Relaxed structures from a DFT study of TiN (Fm-3m); in tension along [111]

They can include metastable forms, forms that only their symmetry keeps from distorting, and reference structures, such as a clean host or a free molecule. Many lattices were held, and may come from another functional.

The crystal (TiN), relaxed in r2SCAN with its tensile strain held at 1% and its other strains free:
{"group": "R-3m", "cell": {"a": 2.985, "c": 7.402}, "sites": [["N", "3b", 0, 0, 0.5], ["Ti", "3a", 0, 0, 0]]}

The crystal (TiN), relaxed in r2SCAN with its tensile strain held at 2.5% and its other strains free:
{"group": "R-3m", "cell": {"a": 2.975, "c": 7.512}, "sites": [["N", "3b", 0, 0, 0.5], ["Ti", "3a", 0, 0, 0]]}

The crystal (TiN), relaxed in r2SCAN with its tensile strain held at 5% and its other strains free:
{"group": "R-3m", "cell": {"a": 2.959, "c": 7.696}, "sites": [["N", "3b", 0, 0, 0.5], ["Ti", "3a", 0, 0, 0]]}

The crystal (TiN), relaxed in r2SCAN with its tensile strain held at 7.5% and its other strains free:
{"group": "R-3m", "cell": {"a": 2.945, "c": 7.879}, "sites": [["N", "3b", 0, 0, 0.5], ["Ti", "3a", 0, 0, 0]]}

The crystal (TiN), relaxed in r2SCAN with its tensile strain held at 10% and its other strains free:
{"group": "R-3m", "cell": {"a": 2.932, "c": 8.062}, "sites": [["N", "3b", 0, 0, 0.5], ["Ti", "3a", 0, 0, 0]]}

The crystal (TiN), relaxed in r2SCAN with its tensile strain held at 12.5% and its other strains free:
{"group": "R-3m", "cell": {"a": 2.922, "c": 8.245}, "sites": [["N", "3b", 0, 0, 0.5], ["Ti", "3a", 0, 0, 0]]}

The crystal (TiN), relaxed in r2SCAN with its tensile strain held at 15% and its other strains free:
{"group": "R-3m", "cell": {"a": 2.912, "c": 8.428}, "sites": [["N", "3b", 0, 0, 0.5], ["Ti", "3a", 0, 0, 0]]}

The crystal (TiN), relaxed in r2SCAN with its tensile strain held at 17.5% and its other strains free:
{"group": "R-3m", "cell": {"a": 2.904, "c": 8.612}, "sites": [["N", "3b", 0, 0, 0.5], ["Ti", "3a", 0, 0, 0]]}

The crystal (TiN), relaxed in r2SCAN with its tensile strain held at 20% and its other strains free:
{"group": "R-3m", "cell": {"a": 2.897, "c": 8.795}, "sites": [["N", "3b", 0, 0, 0.5], ["Ti", "3a", 0, 0, 0]]}

The crystal (TiN), relaxed in r2SCAN with its tensile strain held at 22.5% and its other strains free:
{"group": "R-3m", "cell": {"a": 2.892, "c": 8.978}, "sites": [["N", "3b", 0, 0, 0.5], ["Ti", "3a", 0, 0, 0]]}

The crystal (TiN), relaxed in r2SCAN with its tensile strain held at 25% and its other strains free:
{"group": "R-3m", "cell": {"a": 2.888, "c": 9.161}, "sites": [["N", "3b", 0, 0, 0.5], ["Ti", "3a", 0, 0, 0]]}

The crystal (TiN), relaxed in r2SCAN with its tensile strain held at 27.5% and its other strains free:
{"group": "R-3m", "cell": {"a": 2.884, "c": 9.345}, "sites": [["N", "3b", 0, 0, 0.5], ["Ti", "3a", 0, 0, 0]]}

The crystal (TiN), relaxed in r2SCAN with its tensile strain held at 30% and its other strains free:
{"group": "R-3m", "cell": {"a": 2.882, "c": 9.528}, "sites": [["N", "3b", 0, 0, 0.5], ["Ti", "3a", 0, 0, 0]]}

The crystal (TiN), relaxed in r2SCAN with its tensile strain held at 32.5% and its other strains free:
{"group": "R-3m", "cell": {"a": 2.88, "c": 9.711}, "sites": [["N", "3b", 0, 0, 0.5], ["Ti", "3a", 0, 0, 0]]}

The crystal (TiN), relaxed in r2SCAN with its tensile strain held at 35% and its other strains free:
{"group": "R-3m", "cell": {"a": 2.88, "c": 9.894}, "sites": [["N", "3b", 0, 0, 0.5], ["Ti", "3a", 0, 0, 0]]}

The crystal (TiN), relaxed in r2SCAN with its tensile strain held at 37.5% and its other strains free:
{"group": "R-3m", "cell": {"a": 2.879, "c": 10.077}, "sites": [["N", "3b", 0, 0, 0.5], ["Ti", "3a", 0, 0, 0]]}

The crystal (TiN), relaxed in r2SCAN with its tensile strain held at 40% and its other strains free:
{"group": "R-3m", "cell": {"a": 2.877, "c": 10.261}, "sites": [["N", "3b", 0, 0, 0.5], ["Ti", "3a", 0, 0, 0]]}

The crystal (TiN), relaxed in r2SCAN with its tensile strain held at 45% and its other strains free:
{"group": "R-3m", "cell": {"a": 2.87, "c": 10.627}, "sites": [["N", "3b", 0, 0, 0.5], ["Ti", "3a", 0, 0, 0]]}

The crystal (TiN), relaxed in r2SCAN with its tensile strain held at 47.5% and its other strains free:
{"group": "R-3m", "cell": {"a": 2.858, "c": 10.81}, "sites": [["N", "3b", 0, 0, 0.5], ["Ti", "3a", 0, 0, 0]]}

The crystal (TiN), relaxed in r2SCAN with its tensile strain held at 42.5% and its other strains free:
{"group": "R-3m", "cell": {"a": 2.873, "c": 10.444}, "sites": [["N", "3b", 0, 0, 0.5], ["Ti", "3a", 0, 0, 0]]}

The crystal (TiN), relaxed in PBEsol with its tensile strain held at 1% and its other strains free:
{"group": "R-3m", "cell": {"a": 2.965, "c": 7.354}, "sites": [["N", "3b", 0, 0, 0.5], ["Ti", "3a", 0, 0, 0]]}

The crystal (TiN), relaxed in PBEsol with its tensile strain held at 2.5% and its other strains free:
{"group": "R-3m", "cell": {"a": 2.954, "c": 7.463}, "sites": [["N", "3b", 0, 0, 0.5], ["Ti", "3a", 0, 0, 0]]}

The crystal (TiN), relaxed in PBEsol with its tensile strain held at 5% and its other strains free:
{"group": "R-3m", "cell": {"a": 2.938, "c": 7.645}, "sites": [["N", "3b", 0, 0, 0.5], ["Ti", "3a", 0, 0, 0]]}

The crystal (TiN), relaxed in PBEsol with its tensile strain held at 7.5% and its other strains free:
{"group": "R-3m", "cell": {"a": 2.923, "c": 7.827}, "sites": [["N", "3b", 0, 0, 0.5], ["Ti", "3a", 0, 0, 0]]}

The crystal (TiN), relaxed in PBEsol with its tensile strain held at 10% and its other strains free:
{"group": "R-3m", "cell": {"a": 2.909, "c": 8.009}, "sites": [["N", "3b", 0, 0, 0.5], ["Ti", "3a", 0, 0, 0]]}

The crystal (TiN), relaxed in PBEsol with its tensile strain held at 12.5% and its other strains free:
{"group": "R-3m", "cell": {"a": 2.898, "c": 8.191}, "sites": [["N", "3b", 0, 0, 0.5], ["Ti", "3a", 0, 0, 0]]}

The crystal (TiN), relaxed in PBEsol with its tensile strain held at 15% and its other strains free:
{"group": "R-3m", "cell": {"a": 2.887, "c": 8.373}, "sites": [["N", "3b", 0, 0, 0.5], ["Ti", "3a", 0, 0, 0]]}

The crystal (TiN), relaxed in PBEsol with its tensile strain held at 17.5% and its other strains free:
{"group": "R-3m", "cell": {"a": 2.878, "c": 8.555}, "sites": [["N", "3b", 0, 0, 0.5], ["Ti", "3a", 0, 0, 0]]}

The crystal (TiN), relaxed in PBEsol with its tensile strain held at 20% and its other strains free:
{"group": "R-3m", "cell": {"a": 2.87, "c": 8.737}, "sites": [["N", "3b", 0, 0, 0.5], ["Ti", "3a", 0, 0, 0]]}

The crystal (TiN), relaxed in PBEsol with its tensile strain held at 22.5% and its other strains free:
{"group": "R-3m", "cell": {"a": 2.864, "c": 8.919}, "sites": [["N", "3b", 0, 0, 0.5], ["Ti", "3a", 0, 0, 0]]}

The crystal (TiN), relaxed in PBEsol with its tensile strain held at 25% and its other strains free:
{"group": "R-3m", "cell": {"a": 2.858, "c": 9.101}, "sites": [["N", "3b", 0, 0, 0.5], ["Ti", "3a", 0, 0, 0]]}

The crystal (TiN), relaxed in PBEsol with its tensile strain held at 27.5% and its other strains free:
{"group": "R-3m", "cell": {"a": 2.854, "c": 9.283}, "sites": [["N", "3b", 0, 0, 0.5], ["Ti", "3a", 0, 0, 0]]}

The crystal (TiN), relaxed in PBEsol with its tensile strain held at 30% and its other strains free:
{"group": "R-3m", "cell": {"a": 2.85, "c": 9.465}, "sites": [["N", "3b", 0, 0, 0.5], ["Ti", "3a", 0, 0, 0]]}

The crystal (TiN), relaxed in PBEsol with its tensile strain held at 32.5% and its other strains free:
{"group": "R-3m", "cell": {"a": 2.848, "c": 9.647}, "sites": [["N", "3b", 0, 0, 0.5], ["Ti", "3a", 0, 0, 0]]}

The crystal (TiN), relaxed in PBEsol with its tensile strain held at 35% and its other strains free:
{"group": "R-3m", "cell": {"a": 2.845, "c": 9.829}, "sites": [["N", "3b", 0, 0, 0.5], ["Ti", "3a", 0, 0, 0]]}

The crystal (TiN), relaxed in PBEsol with its tensile strain held at 37.5% and its other strains free:
{"group": "R-3m", "cell": {"a": 2.842, "c": 10.012}, "sites": [["N", "3b", 0, 0, 0.5], ["Ti", "3a", 0, 0, 0]]}

The crystal (TiN), relaxed in PBEsol with its tensile strain held at 40% and its other strains free:
{"group": "R-3m", "cell": {"a": 2.839, "c": 10.194}, "sites": [["N", "3b", 0, 0, 0.5], ["Ti", "3a", 0, 0, 0]]}

The crystal (TiN), relaxed in PBEsol with its tensile strain held at 45% and its other strains free:
{"group": "R-3m", "cell": {"a": 2.825, "c": 10.558}, "sites": [["N", "3b", 0, 0, 0.5], ["Ti", "3a", 0, 0, 0]]}

The crystal (TiN), relaxed in PBEsol with its tensile strain held at 47.5% and its other strains free:
{"group": "R-3m", "cell": {"a": 2.808, "c": 10.74}, "sites": [["N", "3b", 0, 0, 0.5], ["Ti", "3a", 0, 0, 0]]}

The crystal (TiN), relaxed in PBEsol with its tensile strain held at 42.5% and its other strains free:
{"group": "R-3m", "cell": {"a": 2.832, "c": 10.376}, "sites": [["N", "3b", 0, 0, 0.5], ["Ti", "3a", 0, 0, 0]]}

The crystal (TiN), relaxed in RPBE with its tensile strain held at 1% and its other strains free:
{"group": "R-3m", "cell": {"a": 3.014, "c": 7.474}, "sites": [["N", "3b", 0, 0, 0.5], ["Ti", "3a", 0, 0, 0]]}

The crystal (TiN), relaxed in RPBE with its tensile strain held at 2.5% and its other strains free:
{"group": "R-3m", "cell": {"a": 3.004, "c": 7.585}, "sites": [["N", "3b", 0, 0, 0.5], ["Ti", "3a", 0, 0, 0]]}

The crystal (TiN), relaxed in RPBE with its tensile strain held at 5% and its other strains free:
{"group": "R-3m", "cell": {"a": 2.988, "c": 7.77}, "sites": [["N", "3b", 0, 0, 0.5], ["Ti", "3a", 0, 0, 0]]}

The crystal (TiN), relaxed in RPBE with its tensile strain held at 7.5% and its other strains free:
{"group": "R-3m", "cell": {"a": 2.974, "c": 7.955}, "sites": [["N", "3b", 0, 0, 0.5], ["Ti", "3a", 0, 0, 0]]}

The crystal (TiN), relaxed in RPBE with its tensile strain held at 10% and its other strains free:
{"group": "R-3m", "cell": {"a": 2.962, "c": 8.14}, "sites": [["N", "3b", 0, 0, 0.5], ["Ti", "3a", 0, 0, 0]]}

The crystal (TiN), relaxed in RPBE with its tensile strain held at 12.5% and its other strains free:
{"group": "R-3m", "cell": {"a": 2.951, "c": 8.325}, "sites": [["N", "3b", 0, 0, 0.5], ["Ti", "3a", 0, 0, 0]]}

The crystal (TiN), relaxed in RPBE with its tensile strain held at 15% and its other strains free:
{"group": "R-3m", "cell": {"a": 2.942, "c": 8.51}, "sites": [["N", "3b", 0, 0, 0.5], ["Ti", "3a", 0, 0, 0]]}

The crystal (TiN), relaxed in RPBE with its tensile strain held at 17.5% and its other strains free:
{"group": "R-3m", "cell": {"a": 2.934, "c": 8.695}, "sites": [["N", "3b", 0, 0, 0.5], ["Ti", "3a", 0, 0, 0]]}

The crystal (TiN), relaxed in RPBE with its tensile strain held at 20% and its other strains free:
{"group": "R-3m", "cell": {"a": 2.928, "c": 8.88}, "sites": [["N", "3b", 0, 0, 0.5], ["Ti", "3a", 0, 0, 0]]}

The crystal (TiN), relaxed in RPBE with its tensile strain held at 22.5% and its other strains free:
{"group": "R-3m", "cell": {"a": 2.923, "c": 9.065}, "sites": [["N", "3b", 0, 0, 0.5], ["Ti", "3a", 0, 0, 0]]}

The crystal (TiN), relaxed in RPBE with its tensile strain held at 25% and its other strains free:
{"group": "R-3m", "cell": {"a": 2.919, "c": 9.25}, "sites": [["N", "3b", 0, 0, 0.5], ["Ti", "3a", 0, 0, 0]]}

The crystal (TiN), relaxed in RPBE with its tensile strain held at 27.5% and its other strains free:
{"group": "R-3m", "cell": {"a": 2.916, "c": 9.436}, "sites": [["N", "3b", 0, 0, 0.5], ["Ti", "3a", 0, 0, 0]]}

The crystal (TiN), relaxed in RPBE with its tensile strain held at 30% and its other strains free:
{"group": "R-3m", "cell": {"a": 2.914, "c": 9.621}, "sites": [["N", "3b", 0, 0, 0.5], ["Ti", "3a", 0, 0, 0]]}

The crystal (TiN), relaxed in RPBE with its tensile strain held at 32.5% and its other strains free:
{"group": "R-3m", "cell": {"a": 2.913, "c": 9.806}, "sites": [["N", "3b", 0, 0, 0.5], ["Ti", "3a", 0, 0, 0]]}

The crystal (TiN), relaxed in RPBE with its tensile strain held at 35% and its other strains free:
{"group": "R-3m", "cell": {"a": 2.913, "c": 9.991}, "sites": [["N", "3b", 0, 0, 0.5], ["Ti", "3a", 0, 0, 0]]}

The crystal (TiN), relaxed in RPBE with its tensile strain held at 37.5% and its other strains free:
{"group": "R-3m", "cell": {"a": 2.912, "c": 10.176}, "sites": [["N", "3b", 0, 0, 0.5], ["Ti", "3a", 0, 0, 0]]}

The crystal (TiN), relaxed in RPBE with its tensile strain held at 40% and its other strains free:
{"group": "R-3m", "cell": {"a": 2.911, "c": 10.361}, "sites": [["N", "3b", 0, 0, 0.5], ["Ti", "3a", 0, 0, 0]]}

The crystal (TiN), relaxed in RPBE with its tensile strain held at 45% and its other strains free:
{"group": "R-3m", "cell": {"a": 2.906, "c": 10.731}, "sites": [["N", "3b", 0, 0, 0.5], ["Ti", "3a", 0, 0, 0]]}

The crystal (TiN), relaxed in RPBE with its tensile strain held at 47.5% and its other strains free:
{"group": "R-3m", "cell": {"a": 2.893, "c": 10.916}, "sites": [["N", "3b", 0, 0, 0.5], ["Ti", "3a", 0, 0, 0]]}

The crystal (TiN), relaxed in RPBE with its tensile strain held at 42.5% and its other strains free:
{"group": "R-3m", "cell": {"a": 2.908, "c": 10.546}, "sites": [["N", "3b", 0, 0, 0.5], ["Ti", "3a", 0, 0, 0]]}
